Relaxed crystal structures

NaSbO3 (Pnma), relaxed in r2SCAN:
{"group": "Pnma", "cell": {"a": 5.462, "b": 7.677, "c": 5.388}, "sites": [["Na", "4c", 0.04, 0.25, 0.4912], ["Sb", "4a", 0, 0, 0], ["O", "4c", 0.4765, 0.25, 0.5882], ["O", "8d", 0.2052, 0.5454, 0.7027]]}

MgSiO3 (Pnma), relaxed in r2SCAN:
{"group": "Pnma", "cell": {"a": 4.933, "b": 6.899, "c": 4.774}, "sites": [["Mg", "4c", 0.0576, 0.25, 0.4849], ["Si", "4a", 0, 0, 0], ["O", "4c", 0.466, 0.25, 0.6034], ["O", "8d", 0.2015, 0.5534, 0.6965]]}

LaYO3 (Pnma), relaxed in HSEsol:
{"group": "Pnma", "cell": {"a": 6.027, "b": 8.448, "c": 5.824}, "sites": [["La", "4c", 0.0503, 0.25, 0.4827], ["Y", "4a", 0, 0, 0], ["O", "4c", 0.4395, 0.25, 0.6307], ["O", "8d", 0.1957, 0.5704, 0.6942]]}
